Relaxed point defects in Bi14Mo5O36 (C2)

Each is one defect in a periodic cell, named by the atoms that it adds and removes. Nearby atoms may have rearranged, and its site needn't be the most stable one. Unless it was free, the lattice is the bulk crystal's, which may come from another functional.

O in place of one Mo atom (Bi28Mo9O73, charge -6), loosely relaxed in r2SCAN:
110
Lattice="1.4572 -5.6651 -8.5401 -1.4572 -5.6651 8.5401 -17.2407 -2.8326 -0.0617" pbc="T T T"
O -5.576 -6.829 -8.371
O -13.588 -7.791 -7.894
O -0.846 -6.565 -6.899
Bi -9.961 -8.371 -6.571
O -3.648 -7.916 -6.16
Bi -15.308 -8.57 -5.784
O -8.265 -7.139 -5.802
O -5.884 -6.104 -5.469
O -11.142 -7.174 -5.226
O -13.73 -9.773 -4.859
O -13.845 -7.069 -4.9
Bi -6.457 -8.138 -4.765
Bi -3.684 -5.7 -4.769
O 0.719 -7.2 -4.355
O 0.716 -4.369 -4.292
O -2.023 -7.045 -3.952
Bi -9.285 -5.298 -3.981
Bi -12.184 -8.504 -3.824
O -1.963 -4.165 -3.666
O -4.658 -7.054 -3.375
Bi -15.126 -11.585 -3.244
O -9.882 -8.909 -3.172
Bi -14.99 -5.78 -3.169
O -4.666 -4.312 -3.242
O -7.514 -7.038 -2.932
Bi -0.405 -5.874 -2.746
O -7.563 -4.4 -2.686
O -7.607 -10.044 -2.595
Bi -3.087 -8.557 -2.393
Bi -3.194 -2.844 -2.368
O -12.366 -10.742 -2.273
O -12.514 -4.889 -2.182
Bi -5.911 -5.656 -1.996
Bi -5.835 -11.082 -1.877
O 0.223 -9.031 -1.765
O -15.466 -9.46 -1.672
O -0.822 -8.023 -1.7
Bi -8.606 -8.359 -1.624
O -16.569 -6.764 -1.618
O -10.338 -6.462 -1.582
Bi -8.569 -2.754 -1.6
O -13.682 -7.475 -1.529
O -2.656 -10.742 -1.131
O -2.293 -5.458 -1.128
O -15.329 -4.542 -1.107
Mo -11.418 -11.124 -0.82
O -5.442 -9.032 -0.826
Mo -11.533 -5.402 -0.765
Mo -14.293 -3.014 -0.658
O -0.884 -1.827 -0.715
O -10.391 -9.745 -0.356
Mo -14.514 -8.618 -0.432
O -5.727 -3.755 -0.382
O -10.42 -4.136 -0.183
Mo -16.999 -5.802 -0.098
O -4.419 -1.414 -0.117
O -13.077 -9.546 0.106
O -3.935 -7.167 0.294
O -13.116 -4.106 0.318
O -6.692 -6.898 0.42
O -11.992 -6.454 0.617
Mo -2.7 -5.907 0.561
O -11.917 -11.878 0.735
Mo -2.685 -10.801 0.67
O -15.228 -7.251 0.676
Mo -5.724 -2.321 0.685
O -0.82 -4.111 0.823
Mo -5.771 -8.348 0.873
O -15.461 -9.748 1.075
O -1.412 -9.731 1.176
O -4.178 -10.051 1.3
O -7.121 -9.43 1.319
O -16.286 -4.93 1.372
O -3.514 -4.665 1.488
Bi -8.69 -11.234 1.559
O -1.508 -6.711 1.592
Bi -8.451 -5.271 1.568
O -7.438 -3.353 1.68
Bi -11.3 -8.326 1.974
Bi -14.129 -11.245 2.267
Bi -14.16 -5.648 2.26
Bi -16.574 -8.59 2.549
O -5.197 -7.95 2.54
O -9.656 -7.08 2.691
O -9.787 -4.2 2.943
O -9.726 -9.88 2.97
O -7.36 -5.951 3.248
Bi -2.379 -2.831 3.238
O -12.588 -9.945 3.288
O -12.542 -7.163 3.299
O -12.528 -4.247 3.338
Bi -2.272 -8.495 3.516
O -15.269 -7.043 3.635
O -15.248 -9.934 3.785
Bi -5.099 -5.761 3.83
Bi -7.959 -7.976 3.905
O -0.843 -4.269 4.163
O -17.994 -10.092 4.428
Bi -10.807 -5.235 4.529
Bi -13.585 -8.542 4.733
O -3.458 -4.144 4.718
O -3.515 -7.118 4.836
O -6.09 -4.332 5.214
O -6.134 -7.106 5.264
O -11.379 -8.993 5.417
O -8.935 -7.11 5.616
Bi -1.689 -5.474 5.841
O -16.734 -8.003 6.253
O -11.615 -6.565 7.102
O -14.431 -7.684 7.207

O in place of one Mo atom (Bi28Mo9O73, charge -8), loosely relaxed in r2SCAN:
110
Lattice="1.4572 -5.6651 -8.5401 -1.4572 -5.6651 8.5401 -17.2407 -2.8326 -0.0617" pbc="T T T"
O -0.367 -6.502 -6.852
O -3.191 -7.702 -6.329
Bi -15.32 -8.44 -5.818
O -8.281 -7.353 -5.691
O -11.258 -7.265 -5.368
O -5.867 -6.293 -5.399
O -13.933 -6.886 -4.926
Bi -3.724 -5.845 -4.795
O -13.837 -9.612 -4.669
Bi -6.625 -8.355 -4.513
O -16.471 -10.11 -4.383
O 0.601 -4.495 -4.41
Bi -12.072 -8.495 -3.78
O -1.959 -7.08 -3.842
O -1.952 -4.186 -3.764
Bi -14.677 -11.234 -3.51
Bi -9.329 -5.483 -3.38
O -4.623 -7.217 -3.335
Bi -14.552 -5.525 -3.287
O -4.664 -4.434 -3.297
O -9.823 -8.78 -3.107
O -7.436 -7.134 -2.871
Bi -0.38 -5.694 -2.857
O -7.434 -9.93 -2.797
O -12.504 -5.065 -2.814
O -12.413 -10.663 -2.551
Bi -3.171 -8.645 -2.392
Bi -3.223 -2.922 -2.413
O -7.679 -4.418 -2.294
Bi -5.887 -5.623 -1.914
O -15.51 -9.39 -1.8
O -13.709 -7.426 -1.704
O -16.805 -6.49 -1.703
Bi -8.723 -2.574 -1.455
O -16.4 -12.406 -1.388
Bi -8.658 -8.349 -1.397
O -13.434 -12.707 -1.276
O -9.565 -6.439 -1.142
O -2.097 -4.843 -0.972
Mo -11.731 -11.119 -0.884
O -2.18 -10.521 -0.931
O -1.123 -7.626 -0.906
O -5.04 -9.238 -0.779
O -1.344 -1.796 -0.767
O -5.165 -3.607 -0.719
Mo -14.449 -8.537 -0.574
O -10.661 -9.751 -0.55
O -4.031 -1.246 -0.286
O -13.449 -10.064 -0.203
O -4.001 -6.769 -0.233
Mo -17.182 -11.443 -0.095
Mo -0.084 -2.876 -0.129
O -6.704 -7.191 0.14
O -13.356 -3.698 0.169
O -9.516 -3.409 0.321
O -6.772 -1.51 0.294
Mo -2.862 -11.437 0.437
O -15.682 -7.669 0.409
O -16.082 -4.648 0.448
Mo -2.827 -5.631 0.454
Mo -5.651 -8.475 0.733
O -11.9 -11.81 0.817
O -16.097 -10.381 0.782
Mo -5.608 -2.728 0.828
O -15.32 -13.186 0.856
O -13.192 -7.846 0.947
Bi -9.209 -5.607 1.031
O -0.792 -9.531 1.234
O -11.353 -5.432 1.196
O -0.831 -3.775 1.24
O -3.849 -10.326 1.377
O -6.828 -9.617 1.377
O -3.748 -4.472 1.416
O -1.809 -6.5 1.597
O -6.626 -3.863 1.661
Bi -11.252 -3.062 1.812
Bi -8.849 -11.373 1.862
Bi -11.407 -8.69 1.99
Bi -13.39 -5.94 1.984
O -4.755 -7.878 2.183
O -9.5 -7.528 2.223
Bi -13.91 -11.418 2.266
Bi -16.715 -8.371 2.632
O -7.234 -6.244 2.916
O -9.733 -4.289 3.042
O -9.716 -10.149 3.346
Bi -2.289 -8.527 3.332
Bi -2.292 -2.842 3.297
O -12.591 -9.978 3.393
O -12.223 -7.191 3.355
O -15.324 -6.833 3.394
O -12.526 -4.291 3.455
Bi -5.245 -5.831 3.577
O -15.314 -9.724 3.679
Bi -7.981 -8.075 3.683
O -0.788 -7.199 4.207
O -0.749 -4.406 4.178
O -3.446 -7.116 4.696
Bi -10.803 -5.183 4.651
O -3.329 -4.175 4.778
Bi -13.578 -8.788 4.912
O -6.097 -7.172 5.133
O -6.068 -4.453 5.158
O -8.904 -6.947 5.251
Bi -1.824 -5.737 5.578
O -11.532 -9.172 5.75
Bi -7.397 -5.692 6.391
O -16.68 -9.106 6.551
O -12.003 -6.671 7.054
Mo -15.943 -8.273 7.97

O in place of one Mo atom (Bi28Mo9O73, charge +1, atomic moments summing to 0.9 μB), loosely relaxed in r2SCAN:
110
Lattice="1.4572 -5.6651 -8.5401 -1.4572 -5.6651 8.5401 -17.2407 -2.8326 -0.0617" pbc="T T T"
O -13.577 -7.69 -7.602
Bi -9.9 -8.447 -6.648
O -0.625 -6.416 -6.563
O -3.348 -7.855 -6.274
O -8.246 -7.137 -5.811
Bi -15.357 -8.562 -5.666
O -11.131 -7.179 -5.375
O -5.878 -6.144 -5.311
O -13.899 -6.943 -4.892
O -13.713 -9.897 -4.739
Bi -3.644 -5.798 -4.717
Bi -6.513 -8.139 -4.564
O -16.474 -10.158 -4.269
O -16.507 -7.279 -4.208
Bi -9.246 -5.384 -4.066
Bi -12.087 -8.558 -3.833
O -2.042 -7.143 -3.755
O -1.927 -4.225 -3.651
Bi -14.692 -11.532 -3.369
Bi -15.031 -5.576 -3.355
O -4.704 -7.147 -3.272
O -9.895 -9.013 -3.163
O -4.635 -4.431 -3.242
O -7.518 -7.101 -2.934
O -7.536 -10.029 -2.738
Bi -0.395 -5.661 -2.684
O -7.631 -4.358 -2.704
Bi -3.252 -8.574 -2.265
O -12.415 -4.786 -2.31
O -12.44 -10.439 -2.202
Bi -3.23 -2.99 -2.246
Bi -5.944 -5.592 -1.957
O -16.419 -4.088 -1.993
O -15.279 -9.22 -1.781
Bi -8.694 -2.713 -1.654
O -16.612 -12.465 -1.559
Bi -8.61 -8.476 -1.61
O -13.175 -7.33 -1.553
O -10.286 -6.658 -1.638
O -16.767 -6.701 -1.414
O -1.899 -10.696 -1.075
Mo -11.433 -11.084 -0.882
Mo -11.471 -5.534 -0.95
O -2.297 -4.963 -0.896
O -5.399 -9.199 -0.819
O -5.204 -3.439 -0.753
O -1.26 -7.679 -0.693
Mo -14.192 -8.449 -0.617
O -10.433 -4.223 -0.383
O -1.483 -1.871 -0.422
O -10.417 -9.798 -0.159
O -4.101 -7.033 -0.173
O -4.046 -1.05 -0.15
Mo -0.036 -8.762 -0.046
Mo -0.086 -2.857 0.027
O -14.322 -2.723 0.002
O -13.137 -9.587 0.27
O -6.802 -1.371 0.333
O -12.096 -12.098 0.415
O -6.789 -7.124 0.426
Mo -2.734 -11.371 0.459
Mo -3 -5.791 0.52
O -12.061 -6.185 0.605
O -13.447 -3.58 0.558
O -16.074 -10.587 0.669
O -15.027 -7.545 0.653
Mo -5.653 -8.41 0.827
Mo -5.727 -2.697 0.821
O -16.11 -4.773 0.859
O -3.627 -9.985 1.052
O -0.751 -9.755 1.258
O -0.752 -3.913 1.304
O -4.037 -4.664 1.362
O -6.924 -3.829 1.479
Bi -8.532 -11.255 1.607
O -6.768 -9.592 1.555
Bi -8.562 -5.605 1.6
O -1.958 -6.482 1.78
Bi -11.351 -8.448 1.956
Bi -14.059 -11.45 2.241
Bi -14.14 -5.651 2.183
O -4.781 -7.853 2.331
Bi -16.873 -8.52 2.604
O -9.655 -7.186 2.678
O -9.732 -9.921 2.896
O -9.684 -4.245 2.878
O -7.297 -6.125 3.201
O -12.515 -10.029 3.278
Bi -2.335 -8.552 3.322
O -12.754 -7.288 3.256
O -15.554 -6.855 3.349
O -12.479 -4.279 3.258
Bi -2.309 -2.762 3.378
O -17.748 -10.313 3.757
O -15.17 -9.745 3.805
Bi -5.098 -5.832 3.776
Bi -7.925 -8.119 3.976
O -17.936 -7.46 4.252
Bi -10.742 -5.29 4.483
Bi -13.541 -8.69 4.699
O -3.226 -7.031 4.828
O -3.264 -4.179 4.939
O -6.057 -7.217 5.188
O -6.027 -4.418 5.242
O -11.466 -8.957 5.329
O -8.944 -7.131 5.586
Bi -1.907 -5.576 5.814
O -14.436 -7.403 5.951
Bi -7.327 -5.562 6.574
O -11.602 -6.4 6.9

O in place of one Mo atom (Bi28Mo9O73, charge -5, atomic moments summing to 0.8 μB), loosely relaxed in r2SCAN:
110
Lattice="1.4572 -5.6651 -8.5401 -1.4572 -5.6651 8.5401 -17.2407 -2.8326 -0.0617" pbc="T T T"
O -5.576 -6.866 -8.371
O -13.573 -7.75 -7.89
O -0.862 -6.593 -6.879
Bi -9.963 -8.364 -6.591
O -3.639 -7.945 -6.139
Bi -15.3 -8.58 -5.791
O -8.265 -7.13 -5.816
O -5.865 -6.122 -5.46
O -11.139 -7.171 -5.24
O -13.831 -7.07 -4.881
O -13.728 -9.788 -4.846
Bi -6.49 -8.157 -4.768
Bi -3.67 -5.772 -4.75
O -16.488 -10.013 -4.438
O 0.7 -4.353 -4.303
Bi -9.276 -5.311 -4.002
O -1.986 -7.071 -3.86
Bi -12.178 -8.497 -3.825
O -1.915 -4.15 -3.652
O -4.668 -7.118 -3.363
Bi -15.024 -11.538 -3.344
O -9.877 -8.901 -3.194
O -4.624 -4.352 -3.234
Bi -14.934 -5.745 -3.146
O -7.527 -7.043 -2.931
Bi -0.389 -5.71 -2.79
O -7.555 -4.394 -2.698
O -7.634 -10.064 -2.567
Bi -3.256 -8.639 -2.362
O -12.366 -10.755 -2.293
Bi -3.204 -2.846 -2.343
O -12.539 -4.872 -2.218
Bi -5.925 -5.655 -1.989
O -15.433 -9.433 -1.673
O 0.103 -8.913 -1.739
Bi -8.627 -8.362 -1.623
O -16.573 -6.744 -1.627
O -10.399 -6.487 -1.604
Bi -8.585 -2.767 -1.599
O -0.802 -8.004 -1.452
O -13.691 -7.4 -1.542
O -2.72 -10.796 -1.116
O -2.263 -5.367 -1.097
O -15.336 -4.511 -1.149
Mo -11.427 -11.152 -0.836
O -5.39 -9.054 -0.837
Mo -11.572 -5.41 -0.785
Mo -14.303 -2.969 -0.673
O -0.889 -1.814 -0.723
O -10.386 -9.782 -0.38
Mo -14.498 -8.577 -0.447
O -5.706 -3.801 -0.357
O -10.442 -4.158 -0.216
Mo -16.99 -5.77 -0.093
O -4.426 -1.455 -0.1
O -13.06 -9.495 0.077
O -3.882 -7.187 0.242
O -13.143 -4.106 0.294
O -6.648 -6.906 0.397
O -12.014 -6.446 0.621
Mo -2.674 -5.911 0.555
O -11.948 -11.865 0.731
Mo -2.713 -10.839 0.682
O -15.234 -7.222 0.679
Mo -5.729 -2.364 0.706
Mo -5.734 -8.355 0.862
O -0.789 -4.063 0.859
O -15.443 -9.72 1.065
O -1.435 -9.757 1.163
O -4.201 -10.087 1.328
O -7.095 -9.42 1.315
O -16.254 -4.868 1.337
O -1.439 -6.724 1.535
O -3.492 -4.725 1.548
Bi -8.659 -11.232 1.557
Bi -8.454 -5.292 1.566
O -7.432 -3.374 1.685
Bi -11.302 -8.336 1.957
Bi -14.109 -5.633 2.223
Bi -14.13 -11.255 2.272
Bi -16.555 -8.566 2.5
O -5.137 -7.932 2.513
O -9.665 -7.086 2.695
O -9.782 -4.204 2.936
O -9.717 -9.883 2.959
O -7.361 -5.975 3.239
O -12.585 -9.952 3.28
O -12.562 -7.174 3.266
O -12.523 -4.236 3.316
Bi -2.408 -2.832 3.294
Bi -2.272 -8.476 3.493
O -15.285 -6.992 3.629
O -15.262 -9.914 3.776
Bi -5.097 -5.765 3.826
Bi -7.978 -7.991 3.898
O -0.868 -4.224 4.257
O -0.776 -7.227 4.508
Bi -10.809 -5.232 4.526
Bi -13.558 -8.554 4.73
O -3.506 -7.118 4.842
O -3.5 -4.171 4.756
O -6.153 -4.353 5.212
O -6.135 -7.119 5.268
O -11.377 -8.998 5.399
O -8.931 -7.113 5.625
Bi -1.685 -5.58 5.819
O -16.76 -7.931 6.294
Bi -7.339 -5.488 6.672
O -11.632 -6.609 7.101
O -14.418 -7.667 7.206

O in place of one Mo atom (Bi28Mo9O73, charge -7, atomic moments summing to 0.9 μB), loosely relaxed in r2SCAN:
110
Lattice="1.4572 -5.6651 -8.5401 -1.4572 -5.6651 8.5401 -17.2407 -2.8326 -0.0617" pbc="T T T"
O -0.386 -6.507 -6.875
Bi -9.807 -8.683 -6.708
O -3.193 -7.705 -6.351
Bi -15.333 -8.451 -5.827
O -8.286 -7.33 -5.702
O -11.257 -7.266 -5.353
O -5.912 -6.243 -5.357
O -13.951 -6.907 -4.928
Bi -3.739 -5.836 -4.797
O -13.85 -9.646 -4.682
Bi -6.647 -8.334 -4.507
O -16.486 -10.12 -4.384
O 0.59 -4.504 -4.411
O -1.973 -7.08 -3.86
Bi -12.107 -8.503 -3.78
O -1.961 -4.174 -3.756
Bi -14.712 -11.266 -3.535
O -4.643 -7.208 -3.334
Bi -14.561 -5.537 -3.3
Bi -9.374 -5.503 -3.308
O -4.671 -4.43 -3.303
O -9.878 -8.772 -3.055
O -7.474 -7.134 -2.861
Bi -0.408 -5.688 -2.861
O -12.472 -5.111 -2.877
O -7.463 -9.902 -2.742
O -12.358 -10.646 -2.489
Bi -3.186 -8.652 -2.402
O -7.67 -4.4 -2.391
Bi -3.237 -2.907 -2.42
Bi -5.898 -5.624 -1.934
O -15.524 -9.341 -1.81
O -13.607 -7.485 -1.643
O -16.76 -6.529 -1.633
Bi -8.703 -2.569 -1.471
O -16.396 -12.409 -1.369
Bi -8.678 -8.331 -1.37
O -9.549 -6.367 -1.177
O -2.111 -4.832 -0.954
O -2.168 -10.499 -0.918
O -1.15 -7.631 -0.923
Mo -11.711 -11.107 -0.829
O -5.045 -9.289 -0.801
O -1.36 -1.796 -0.81
O -5.21 -3.581 -0.725
Mo -14.429 -8.598 -0.577
O -10.721 -9.705 -0.345
O -4.003 -6.818 -0.274
O -4.056 -1.212 -0.319
O -13.478 -10.127 -0.173
Mo -17.2 -11.434 -0.103
Mo -0.082 -2.827 -0.13
O -6.702 -7.235 0.107
O -13.328 -3.742 0.151
O -9.517 -3.384 0.319
O -6.799 -1.481 0.319
Mo -2.883 -11.422 0.428
Mo -2.849 -5.671 0.435
O -16.083 -4.577 0.416
O -15.516 -7.676 0.51
O -16.102 -10.36 0.745
Mo -5.641 -8.505 0.715
O -11.935 -11.897 0.821
Mo -5.64 -2.717 0.826
O -15.232 -13.183 0.865
O -13.048 -7.906 1
Bi -9.195 -5.541 1.034
O -11.331 -5.422 1.209
O -0.765 -9.522 1.253
O -0.764 -3.738 1.255
O -3.86 -10.308 1.379
O -6.817 -9.639 1.374
O -3.782 -4.52 1.393
O -1.809 -6.501 1.589
O -6.661 -3.847 1.667
Bi -8.825 -11.385 1.801
Bi -13.327 -5.942 1.995
Bi -11.339 -8.671 2.097
O -9.459 -7.589 2.075
O -4.765 -7.871 2.163
Bi -13.93 -11.45 2.251
Bi -16.709 -8.37 2.627
O -7.261 -6.276 2.868
O -9.736 -4.275 3.066
O -9.805 -10.097 3.195
Bi -2.296 -8.525 3.327
Bi -2.305 -2.842 3.285
O -12.593 -9.949 3.364
O -12.143 -7.149 3.421
O -15.3 -6.868 3.427
O -12.539 -4.295 3.45
Bi -5.26 -5.839 3.549
O -15.334 -9.744 3.686
Bi -7.955 -8.086 3.696
O -0.797 -7.217 4.231
O -0.734 -4.397 4.186
O -3.472 -7.098 4.685
Bi -10.819 -5.173 4.681
O -3.337 -4.183 4.76
Bi -13.604 -8.802 4.916
O -6.141 -7.208 5.081
O -6.091 -4.471 5.14
O -8.942 -6.92 5.191
Bi -1.835 -5.731 5.576
O -11.565 -9.17 5.793
Bi -7.414 -5.676 6.387
O -16.642 -9.101 6.532
O -11.885 -6.566 7.119
O -14.827 -7.088 7.238
Mo -15.901 -8.295 7.965

Bi in place of one O atom (Bi29Mo10O71, charge +1), loosely relaxed in r2SCAN:
110
Lattice="1.4572 -5.6651 -8.5401 -1.4572 -5.6651 8.5401 -17.2407 -2.8326 -0.0617" pbc="T T T"
O -5.32 -6.997 -8.146
O -0.343 -6.46 -6.845
Bi -9.79 -8.456 -6.46
O -3.3 -7.778 -6.253
Bi -15.355 -8.487 -5.811
O -8.19 -7.167 -5.783
O -5.871 -6.109 -5.312
O -11.15 -7.212 -5.221
O -13.796 -9.937 -4.838
O -13.858 -7.058 -4.844
Bi -3.643 -5.742 -4.786
Bi -6.418 -8.144 -4.539
O 0.7 -7.219 -4.233
O 0.721 -4.326 -4.241
Bi -9.35 -5.317 -3.962
Bi -12.127 -8.64 -3.82
O -1.969 -7.016 -3.791
O -1.918 -4.153 -3.721
Bi -14.919 -11.348 -3.42
Bi -14.978 -5.693 -3.429
O -4.65 -7.154 -3.339
O -4.61 -4.382 -3.297
O -9.878 -9.042 -3.151
O -7.437 -7.169 -2.898
O -7.471 -10.077 -2.846
O -12.157 -5.72 -2.78
Bi -0.434 -5.644 -2.787
O -7.517 -4.411 -2.778
O -12.344 -10.796 -2.285
Bi -3.188 -8.58 -2.311
Bi -3.229 -2.899 -2.345
Bi -5.863 -5.618 -1.995
O -15.329 -9.262 -1.86
O -15.723 -3.814 -1.695
Bi -8.514 -8.546 -1.612
Bi -8.324 -2.788 -1.603
O -16.54 -12.501 -1.363
O -9.942 -6.704 -1.342
O -16.48 -6.611 -1.3
O -13.376 -7.427 -1.225
Mo -11.671 -6.322 -1.138
Bi -11.4 -3.533 -0.996
O -2.17 -10.486 -0.882
O -2.2 -4.86 -0.938
Mo -11.341 -11.114 -0.85
O -1.063 -7.569 -0.846
O -5.37 -3.44 -0.786
O -1.257 -1.838 -0.848
O -5.233 -9.191 -0.731
Mo -14.807 -2.801 -0.505
Mo -14.438 -8.681 -0.429
O -10.5 -9.657 -0.243
O -4.054 -6.869 -0.194
O -4.045 -1.218 -0.203
Mo -17.142 -11.407 -0.061
Mo -0.005 -2.762 -0.007
O -13.206 -9.778 0.187
O -13.494 -3.766 0.245
O -6.799 -7.036 0.27
O -11.91 -12.118 0.512
Mo -2.885 -11.381 0.487
Mo -2.941 -5.651 0.474
O -15.886 -10.289 0.551
O -11.905 -6.23 0.668
Mo -5.716 -8.34 0.791
O -16.109 -4.522 0.816
Mo -5.69 -2.666 0.833
O -15.399 -13.133 0.916
O -15.127 -7.765 0.929
O -3.94 -4.477 1.319
O -0.716 -3.764 1.277
O -3.84 -10.253 1.429
O -0.695 -9.316 1.4
O -6.907 -9.456 1.508
Bi -8.598 -5.577 1.525
O -6.874 -3.782 1.545
Bi -8.571 -11.251 1.65
O -1.899 -6.384 1.718
Bi -11.302 -8.46 1.928
O -4.804 -7.802 2.247
Bi -13.985 -5.7 2.247
Bi -14.027 -11.469 2.332
O -9.598 -7.227 2.569
Bi -16.888 -8.465 2.679
O -9.711 -4.298 2.906
O -9.771 -9.925 2.956
O -7.309 -6.13 3.089
O -12.602 -7.195 3.225
O -12.503 -9.978 3.296
Bi -2.39 -8.479 3.303
O -12.563 -4.357 3.322
Bi -2.375 -2.769 3.331
O -15.305 -9.938 3.643
O -15.313 -7.04 3.631
Bi -5.115 -5.736 3.72
Bi -7.878 -8.129 3.86
O -17.957 -7.199 4.188
O -0.753 -7.222 4.231
Bi -13.728 -8.568 4.534
Bi -10.695 -5.349 4.559
O -3.48 -7.061 4.698
O -3.392 -4.121 4.799
O -6.141 -7.122 5.154
O -6.045 -4.385 5.261
O -8.922 -7.122 5.483
O -11.416 -9.064 5.659
Bi -1.914 -5.672 5.71
Bi -7.297 -5.617 6.528
O -15.326 -7.464 6.976
O -11.419 -6.391 7.049

Bi in place of one O atom (Bi29Mo10O71, charge +3), loosely relaxed in r2SCAN:
110
Lattice="1.4572 -5.6651 -8.5401 -1.4572 -5.6651 8.5401 -17.2407 -2.8326 -0.0617" pbc="T T T"
O -13.622 -7.715 -7.73
Bi -9.845 -8.557 -6.599
O -3.305 -7.824 -6.345
O -8.25 -7.263 -5.891
Bi -15.348 -8.472 -5.833
O -5.935 -6.154 -5.358
O -11.111 -7.234 -5.297
O -13.745 -9.903 -4.82
O -13.842 -7.015 -4.789
Bi -3.74 -5.745 -4.822
Bi -6.524 -8.167 -4.592
O 0.657 -7.224 -4.458
O 0.674 -4.386 -4.302
O -2.022 -7.062 -3.878
Bi -9.292 -5.302 -3.943
Bi -12.156 -8.634 -3.8
Bi -15.057 -11.406 -3.698
O -1.975 -4.219 -3.743
O -4.732 -7.159 -3.355
Bi -14.992 -5.6 -3.41
O -4.678 -4.384 -3.306
O -7.578 -7.098 -3.031
Bi -0.522 -5.711 -2.905
O -7.536 -9.991 -2.798
O -7.596 -4.359 -2.664
O -10.181 -9.487 -2.618
Bi -3.273 -8.588 -2.381
O -12.424 -4.991 -2.296
Bi -3.232 -2.93 -2.319
O -12.518 -10.452 -2.123
Bi -5.903 -5.629 -2
O -15.291 -9.138 -1.942
Bi -8.573 -8.436 -1.588
O -10.305 -6.677 -1.589
Bi -8.641 -2.787 -1.57
O -10.036 -12.054 -1.473
O -16.642 -12.292 -1.437
O -13.102 -7.351 -1.322
O -0.986 -2.07 -1.204
Mo -11.066 -10.699 -1.005
O -1.941 -10.299 -0.886
O -1.46 -7.561 -0.859
O -16.289 -6.899 -0.922
O -2.198 -4.862 -0.912
Mo -11.503 -5.589 -0.847
Bi -14.315 -10.716 -0.663
Mo -14.607 -7.909 -0.65
O -5.171 -3.511 -0.693
O -5.113 -9.304 -0.582
Mo -14.405 -3.07 -0.502
O -10.459 -4.238 -0.379
O -3.801 -1.007 -0.391
O -4.148 -6.838 -0.214
Mo -0.337 -8.683 -0.087
O -10.168 -9.471 -0.016
Mo -0.033 -2.8 0.09
O -6.835 -7.081 0.229
O -13.273 -4.274 0.188
O -6.777 -1.443 0.31
O -12.052 -11.29 0.361
Mo -2.627 -11.34 0.445
Mo -2.915 -5.747 0.464
O -16.325 -10.452 0.582
Mo -5.757 -8.377 0.811
O -11.811 -6.355 0.797
O -16.017 -4.65 0.771
Mo -5.757 -2.781 0.835
O -14.543 -7.889 1.117
O -0.789 -3.776 1.341
O -1.45 -1.101 1.252
O -0.856 -9.623 1.374
O -6.947 -9.499 1.509
O -3.815 -4.607 1.462
O -6.928 -3.921 1.524
Bi -8.637 -11.273 1.607
O -1.841 -6.548 1.649
Bi -8.615 -5.69 1.559
O -3.502 -10.482 1.69
Bi -11.363 -8.403 2.018
O -4.789 -7.929 2.248
Bi -13.883 -5.776 2.318
Bi -14.013 -11.435 2.515
Bi -16.874 -8.581 2.671
O -9.721 -7.224 2.737
O -9.766 -4.311 2.847
O -9.792 -9.974 2.93
O -7.374 -6.238 3.142
Bi -2.508 -2.882 3.202
Bi -2.432 -8.548 3.275
O -12.426 -4.26 3.363
O -12.634 -10.017 3.453
O -12.552 -7.143 3.455
O -15.41 -7.022 3.509
Bi -5.18 -5.798 3.749
O -15.326 -9.935 3.782
Bi -7.935 -8.205 4.03
O -0.816 -4.421 4.113
O -0.759 -7.217 4.199
Bi -10.655 -5.483 4.515
O -3.503 -7.076 4.71
O -3.448 -4.179 4.735
Bi -13.573 -8.627 4.867
O -6.202 -7.176 5.221
O -6.118 -4.437 5.25
O -11.393 -8.929 5.394
O -8.979 -7.132 5.618
Bi -1.949 -5.696 5.648
Bi -7.362 -5.631 6.568
O -16.928 -9.399 6.752
O -14.838 -7.628 7.161
